Relaxed structures from a DFT study of these cases, among others:
- the reaction Al(C2H5)2* + F* + C2H6(g) → Al(C2H5)3* + HF(g) at a top Al atom (originally bonded to 3 F and 3 O) on fluorinated α-Al2O3(0001), with 10.2 F per nm²
- the reaction Al(C2H5)3* → Al vacancy + Al(C2H5)3(g) at a top Al atom (originally bonded to 3 F and 3 O) on fluorinated α-Al2O3(0001), with 10.2 F per nm²
- the reaction Al* + 3 F* → Al vacancy + AlF3(g) at a top Al atom (originally bonded to 3 F and 3 O) on fluorinated α-Al2O3(0001), with 10.2 F per nm²
- the reaction Al* + 3 F* + 3 C2H6(g) → Al vacancy + Al(C2H5)3(g) + 3 HF(g) at a top Al atom (originally bonded to 3 F and 3 O) on fluorinated α-Al2O3(0001), with 10.2 F per nm²
- gaseous Al(C2H5)3
- the reaction Al(C2H5)2* + F* + Zn(C2H5)2(g) → Al(C2H5)3* + ZnF(C2H5)(g) at a top Al atom (originally bonded to 3 F and 3 O) on fluorinated α-Al2O3(0001), with 10.2 F per nm²
- the reaction Al* + 3 F* + 3 Zn(C2H5)2(g) → Al vacancy + Al(C2H5)3(g) + 3 ZnF(C2H5)(g) at a top Al atom (originally bonded to 3 F and 3 O) on fluorinated α-Al2O3(0001), with 10.2 F per nm²
- a top Al atom (originally bonded to 3 F and 3 O) carrying 2 C2H5 (the surface has 2 F fewer) on fluorinated α-Al2O3(0001), with 10.2 F per nm²

They can include metastable forms and reference structures, such as a clean host or a free molecule. Learned potentials proposed many of the starting structures, and made any amorphous part.

A slab (Al56C6F25H15O70), relaxed in r2SCAN+rVV10 with the first 42 atoms held:
172
Lattice="12.5758 0 0 -6.2879 10.891 0 0 0 30" pbc="T T F"
F 8.126 1.446 6.001
F 3.639 3.002 6.001
F -0.848 4.56 6
F 7.23 6.113 6.001
F 2.74 7.672 6
F -1.755 9.225 6
F 6.331 10.783 6
Al 0.031 0.167 7.603
Al 8.114 1.724 7.604
Al 3.624 3.28 7.603
Al -0.867 4.836 7.604
Al 7.217 6.391 7.604
Al 2.726 7.947 7.604
Al -1.766 9.503 7.603
F 8.436 0.029 8.319
F 3.944 1.584 8.319
F -0.547 3.14 8.318
F 7.538 4.697 8.318
F 3.046 6.253 8.318
F -1.445 7.808 8.318
F 6.639 9.364 8.318
O 11.106 0.622 8.385
O 1.325 1.072 8.357
O 6.614 2.178 8.385
O 9.409 2.628 8.357
O 2.123 3.734 8.385
O 4.918 4.184 8.357
O -2.368 5.29 8.385
O 0.427 5.74 8.357
O 5.716 6.846 8.385
O -4.065 7.295 8.357
O 1.225 8.402 8.385
O 4.02 8.852 8.357
O -3.267 9.957 8.384
O -0.472 10.407 8.357
Al 5.508 1.033 9.221
Al 1.017 2.589 9.221
Al 9.102 4.145 9.221
Al 4.61 5.701 9.221
Al 0.118 7.257 9.221
Al -4.372 8.813 9.221
Al 3.712 10.369 9.221
Al 2.662 0.472 9.547
Al 10.751 2.025 9.54
Al 1.77 5.136 9.537
Al -2.731 6.692 9.541
Al 5.364 8.252 9.542
Al 0.867 9.808 9.538
Al 6.247 3.579 9.55
O 4.295 0.111 10.468
O 6.815 0.518 10.485
O 9.61 0.904 10.467
O -0.209 1.67 10.46
O 2.323 2.088 10.483
O 5.115 2.453 10.481
O 7.877 3.226 10.47
O 10.401 3.64 10.485
O 0.63 4.017 10.461
O 3.389 4.783 10.463
O 5.92 5.194 10.487
O 8.708 5.567 10.476
O -1.098 6.332 10.464
O 1.426 6.752 10.488
O 4.227 7.127 10.467
O 6.991 7.884 10.469
O -3.064 8.296 10.484
O -0.267 8.683 10.47
O 2.496 9.443 10.47
O 5.014 9.868 10.489
O -4.759 10.235 10.465
Al 0.019 0.019 11.316
Al 8.089 1.567 11.273
Al 3.598 3.122 11.322
Al -0.884 4.67 11.276
Al 7.196 6.233 11.308
Al 2.722 7.788 11.289
Al -1.79 9.35 11.283
Al 0.89 2.594 11.814
Al 8.957 4.152 11.826
Al 4.484 5.693 11.814
Al -0.001 7.247 11.801
Al -4.5 8.817 11.824
Al 3.603 10.369 11.813
Al 5.345 1.043 11.856
O 8.373 0.132 12.645
O 1.08 0.961 12.621
O 6.672 2.051 12.638
O 9.191 2.497 12.647
O -0.626 3.257 12.637
O 2.176 3.623 12.635
O 4.69 4.056 12.625
O -2.323 5.199 12.63
O 0.216 5.601 12.644
O 5.77 6.733 12.626
O -1.492 7.92 12.643
O 1.285 8.286 12.622
O 6.548 9.471 12.61
O -3.183 9.841 12.602
O 11.146 0.505 12.662
O 3.835 1.664 12.686
O 7.461 4.793 12.704
O 2.977 6.369 12.651
O 8.303 7.142 12.667
O 3.801 8.71 12.663
O -0.682 10.275 12.683
Al 0.951 9.875 13.508
Al 10.819 2.108 13.586
Al 6.25 3.654 13.647
Al 1.854 5.226 13.57
Al -2.636 6.821 13.561
Al 5.453 8.358 13.562
Al 2.613 0.533 13.659
Al 8.006 1.58 13.839
Al -0.982 4.692 13.847
Al 3.521 3.086 13.93
Al 7.073 6.232 13.907
Al 2.601 7.782 13.89
Al -1.897 9.346 13.864
Al 6.254 10.882 13.951
F 6.908 0.379 14.645
F 5.07 2.73 14.736
O 10.503 3.566 14.699
O 1.475 6.654 14.729
O 6.774 7.761 14.74
O -2.986 8.21 14.725
O 5.061 9.747 14.745
O -4.79 10.415 14.75
F -2.235 10.822 14.735
O -0.449 1.535 14.777
O 2.384 2.004 14.779
O 7.637 3.053 14.795
F 0.558 4.132 14.801
O 3.162 4.646 14.76
O 5.972 5.125 14.77
O -1.315 6.189 14.761
F 4.129 7.238 14.845
F -0.335 8.821 14.803
O 2.258 9.306 14.775
O 9.377 1.117 15
F 8.626 5.615 14.98
Al 8.991 3.914 15.43
Al -4.527 8.802 15.418
Al 3.564 10.3 15.398
Al 0.867 2.425 15.495
Al 4.453 5.539 15.507
Al -0.028 7.12 15.478
Al 8.782 1.428 16.723
H 0.214 10.082 16.77
H 6.294 1.724 17.007
F 0.712 2.731 17.108
F 4.449 5.765 17.135
F -0.04 7.33 17.105
F -4.534 8.746 17.075
H 5.891 10.482 17.143
H 10.233 4.033 17.281
C 9.297 3.452 17.386
H 7.951 5.203 17.443
C 3.722 10.642 17.439
H 3.553 9.547 17.497
C 7.047 1.151 17.56
C 0.29 10.591 17.727
C 11.473 0.059 17.828
H 11.688 1.129 17.818
C 8.189 4.317 18.043
H 9.678 2.739 18.141
H 7.261 3.762 18.157
H -0.696 10.541 18.194
H 9.347 0.008 18.281
H 0.964 10 18.351
H 7.096 1.621 18.553
H 5.412 10.571 18.825
H 8.503 4.69 19.018

A slab (Al56C6F25H15O70), relaxed in r2SCAN+rVV10 with the first 42 atoms held:
172
Lattice="12.5758 0 0 -6.2879 10.891 0 0 0 30" pbc="T T F"
F 8.126 1.446 6.001
F 3.639 3.002 6.001
F -0.848 4.56 6
F 7.23 6.113 6.001
F 2.74 7.672 6
F -1.755 9.225 6
F 6.331 10.783 6
Al 0.031 0.167 7.603
Al 8.114 1.724 7.604
Al 3.624 3.28 7.603
Al -0.867 4.836 7.604
Al 7.217 6.391 7.604
Al 2.726 7.947 7.604
Al -1.766 9.503 7.603
F 8.436 0.029 8.319
F 3.944 1.584 8.319
F -0.547 3.14 8.318
F 7.538 4.697 8.318
F 3.046 6.253 8.318
F -1.445 7.808 8.318
F 6.639 9.364 8.318
O 11.106 0.622 8.385
O 1.325 1.072 8.357
O 6.614 2.178 8.385
O 9.409 2.628 8.357
O 2.123 3.734 8.385
O 4.918 4.184 8.357
O -2.368 5.29 8.385
O 0.427 5.74 8.357
O 5.716 6.846 8.385
O -4.065 7.295 8.357
O 1.225 8.402 8.385
O 4.02 8.852 8.357
O -3.267 9.957 8.384
O -0.472 10.407 8.357
Al 5.508 1.033 9.221
Al 1.017 2.589 9.221
Al 9.102 4.145 9.221
Al 4.61 5.701 9.221
Al 0.118 7.257 9.221
Al -4.372 8.813 9.221
Al 3.712 10.369 9.221
Al 2.662 0.473 9.546
Al 10.75 2.025 9.541
Al 1.77 5.136 9.537
Al -2.732 6.692 9.541
Al 5.364 8.252 9.542
Al 0.868 9.808 9.538
Al 6.248 3.58 9.55
O 4.296 0.111 10.468
O 6.816 0.519 10.486
O 9.61 0.903 10.469
O -0.21 1.671 10.461
O 2.323 2.088 10.481
O 5.116 2.452 10.479
O 7.877 3.225 10.472
O 10.401 3.64 10.486
O 0.628 4.017 10.462
O 3.388 4.783 10.461
O 5.921 5.194 10.487
O 8.708 5.566 10.477
O -1.098 6.332 10.465
O 1.425 6.753 10.488
O 4.228 7.127 10.466
O 6.992 7.883 10.469
O -3.063 8.296 10.485
O -0.267 8.684 10.47
O 2.496 9.444 10.47
O 5.015 9.868 10.488
O -4.758 10.235 10.464
Al 0.019 0.018 11.313
Al 8.089 1.566 11.277
Al 3.598 3.122 11.317
Al -0.885 4.67 11.279
Al 7.196 6.232 11.31
Al 2.722 7.789 11.288
Al -1.788 9.351 11.283
Al 0.885 2.594 11.813
Al 8.957 4.15 11.829
Al 4.484 5.692 11.813
Al 0.001 7.248 11.801
Al -4.496 8.816 11.822
Al 3.603 10.369 11.814
Al 5.346 1.044 11.857
O 8.373 0.131 12.649
O 1.08 0.961 12.62
O 6.673 2.049 12.642
O -0.63 3.256 12.643
O 2.172 3.624 12.632
O 4.688 4.056 12.619
O -2.325 5.198 12.633
O 0.213 5.6 12.644
O 2.975 6.369 12.649
O 5.773 6.73 12.625
O -1.489 7.925 12.643
O 1.285 8.287 12.623
O 6.552 9.471 12.605
O -3.18 9.842 12.602
O 11.147 0.505 12.662
O 3.832 1.664 12.68
O 9.19 2.495 12.651
O 7.461 4.791 12.706
O 8.305 7.141 12.667
O 3.802 8.709 12.66
O -0.68 10.278 12.689
Al 0.952 9.876 13.515
Al 10.814 2.107 13.593
Al 6.253 3.653 13.647
Al 1.849 5.227 13.567
Al -2.634 6.825 13.555
Al 5.46 8.354 13.554
Al 2.614 0.534 13.654
Al 8.006 1.581 13.846
Al 3.515 3.09 13.919
Al -0.99 4.69 13.853
Al 7.076 6.225 13.914
Al 2.603 7.779 13.887
Al -1.894 9.349 13.866
Al 6.258 10.882 13.945
F 6.916 0.377 14.663
F 5.065 2.73 14.71
O 10.496 3.565 14.713
O 1.474 6.655 14.728
O 6.777 7.758 14.738
O -2.984 8.211 14.725
O 5.075 9.739 14.734
O -4.787 10.415 14.746
F -2.234 10.827 14.734
O -0.448 1.532 14.779
O 2.385 2.005 14.775
O 7.639 3.048 14.807
F 0.553 4.132 14.805
O 3.156 4.645 14.755
O 5.965 5.121 14.769
O -1.314 6.197 14.753
F 4.128 7.234 14.841
F -0.334 8.833 14.817
O 2.262 9.301 14.776
O 9.388 1.106 14.996
F 8.605 5.604 14.997
Al -4.527 8.802 15.415
Al 3.579 10.285 15.382
Al 0.869 2.423 15.491
Al 8.991 3.908 15.472
Al 4.447 5.535 15.506
Al -0.027 7.127 15.472
H 5.422 1.538 16.58
Al 8.821 1.386 16.725
H -2.556 5.478 17.03
F 0.71 2.736 17.105
F 4.427 5.764 17.134
F -0.047 7.324 17.103
F -4.531 8.755 17.072
H 5.944 10.541 17.092
H -1.279 4.283 17.272
C 9.289 3.391 17.435
H 3.654 9.491 17.409
C 3.774 10.595 17.418
C 5.896 1.799 17.522
H 6.059 2.881 17.51
C -2.276 4.579 17.591
H 0.703 10.829 17.573
C 7.19 1.01 17.71
C 11.517 0.033 17.819
H 11.695 1.107 17.894
H 9.799 2.608 18.036
H 8.374 3.598 18.001
H 5.183 1.588 18.322
H 3.108 10.774 18.274
H -2.23 4.887 18.635
H 7.521 1.089 18.76
H 5.481 10.473 18.779

A slab (Al56C6F25H15O70), relaxed in r2SCAN+rVV10 with the first 42 atoms held:
172
Lattice="12.5758 0 0 -6.2879 10.891 0 0 0 30" pbc="T T F"
F 8.126 1.446 6.001
F 3.639 3.002 6.001
F -0.848 4.56 6
F 7.23 6.113 6.001
F 2.74 7.672 6
F -1.755 9.225 6
F 6.331 10.783 6
Al 0.031 0.167 7.603
Al 8.114 1.724 7.604
Al 3.624 3.28 7.603
Al -0.867 4.836 7.604
Al 7.217 6.391 7.604
Al 2.726 7.947 7.604
Al -1.766 9.503 7.603
F 8.436 0.029 8.319
F 3.944 1.584 8.319
F -0.547 3.14 8.318
F 7.538 4.697 8.318
F 3.046 6.253 8.318
F -1.445 7.808 8.318
F 6.639 9.364 8.318
O 11.106 0.622 8.385
O 1.325 1.072 8.357
O 6.614 2.178 8.385
O 9.409 2.628 8.357
O 2.123 3.734 8.385
O 4.918 4.184 8.357
O -2.368 5.29 8.385
O 0.427 5.74 8.357
O 5.716 6.846 8.385
O -4.065 7.295 8.357
O 1.225 8.402 8.385
O 4.02 8.852 8.357
O -3.267 9.957 8.384
O -0.472 10.407 8.357
Al 5.508 1.033 9.221
Al 1.017 2.589 9.221
Al 9.102 4.145 9.221
Al 4.61 5.701 9.221
Al 0.118 7.257 9.221
Al -4.372 8.813 9.221
Al 3.712 10.369 9.221
Al 2.662 0.473 9.547
Al 10.75 2.025 9.541
Al 6.248 3.579 9.55
Al 1.77 5.137 9.537
Al -2.731 6.692 9.541
Al 5.364 8.252 9.542
Al 0.868 9.808 9.539
O 4.295 0.111 10.468
O 6.815 0.518 10.485
O 9.609 0.904 10.468
O -0.209 1.671 10.46
O 2.323 2.088 10.481
O 5.115 2.452 10.479
O 7.877 3.225 10.472
O 10.401 3.64 10.487
O 0.629 4.017 10.461
O 3.388 4.784 10.461
O 5.921 5.194 10.487
O 8.708 5.566 10.477
O -1.098 6.332 10.465
O 1.426 6.753 10.488
O 4.227 7.127 10.467
O 6.992 7.883 10.469
O -3.063 8.296 10.485
O -0.267 8.683 10.47
O 2.496 9.444 10.47
O 5.014 9.868 10.488
O -4.759 10.235 10.464
Al 0.019 0.018 11.313
Al 8.087 1.566 11.276
Al 3.598 3.123 11.318
Al -0.884 4.67 11.278
Al 7.196 6.232 11.31
Al 2.722 7.789 11.29
Al -1.789 9.351 11.283
Al 0.887 2.594 11.813
Al 8.958 4.151 11.828
Al 4.483 5.694 11.813
Al 0.001 7.248 11.801
Al -4.497 8.816 11.823
Al 3.602 10.369 11.814
Al 5.345 1.043 11.856
O 8.372 0.13 12.648
O 1.08 0.961 12.619
O 6.672 2.049 12.64
O -0.628 3.257 12.638
O 2.173 3.625 12.632
O 4.688 4.057 12.619
O -2.325 5.199 12.634
O 0.214 5.602 12.645
O 5.772 6.731 12.626
O -1.489 7.922 12.644
O 1.286 8.287 12.624
O 6.551 9.47 12.606
O -3.181 9.841 12.601
O 11.147 0.505 12.66
O 3.832 1.665 12.68
O 9.189 2.496 12.652
O 7.464 4.79 12.71
O 2.976 6.369 12.651
O 8.305 7.14 12.669
O 3.802 8.709 12.661
O -0.681 10.276 12.686
Al 0.952 9.873 13.516
Al 10.818 2.106 13.586
Al 6.248 3.652 13.644
Al 1.85 5.228 13.569
Al -2.632 6.825 13.559
Al 5.457 8.356 13.557
Al 2.613 0.533 13.655
Al 8.004 1.575 13.844
Al 3.512 3.09 13.921
Al -0.985 4.691 13.852
Al 7.074 6.228 13.913
Al 2.603 7.782 13.891
Al -1.894 9.348 13.865
Al 6.257 10.88 13.947
F 6.91 0.375 14.656
F 5.062 2.733 14.712
O 10.498 3.563 14.701
O 1.472 6.656 14.728
O 6.775 7.759 14.739
O -2.984 8.211 14.725
O 5.068 9.743 14.735
O -4.787 10.414 14.746
F -2.235 10.826 14.732
O -0.447 1.533 14.775
O 2.383 2.005 14.776
O 7.627 3.041 14.807
F 0.555 4.131 14.802
O 3.157 4.646 14.757
O 5.968 5.121 14.768
O -1.316 6.191 14.764
F 4.129 7.234 14.844
F -0.334 8.833 14.812
O 2.264 9.305 14.778
O 9.38 1.113 15
F 8.61 5.606 15.011
Al 8.984 3.906 15.432
Al -4.526 8.802 15.417
Al 3.577 10.296 15.397
Al 0.867 2.423 15.495
Al 4.449 5.534 15.507
Al -0.028 7.127 15.478
H 5.405 1.289 16.484
Al 8.809 1.417 16.731
F 0.707 2.733 17.107
F 4.447 5.756 17.135
F -0.033 7.355 17.104
F -4.534 8.752 17.074
H 5.952 10.473 17.083
H 10.164 4.137 17.181
C 5.819 1.59 17.442
H 5.872 2.682 17.436
C 9.344 3.416 17.386
C 3.787 10.619 17.426
H 3.61 9.523 17.464
H 0.796 10.736 17.525
C 7.178 0.931 17.674
C 11.546 0.007 17.806
H 7.686 4.798 17.797
H 11.762 1.075 17.86
H 10.001 2.732 17.964
H 5.104 1.301 18.216
C 8.31 4.071 18.326
H 3.144 10.863 18.284
H 7.46 1.021 18.737
H 7.632 3.334 18.748
H 5.501 10.457 18.773
H 8.802 4.598 19.142
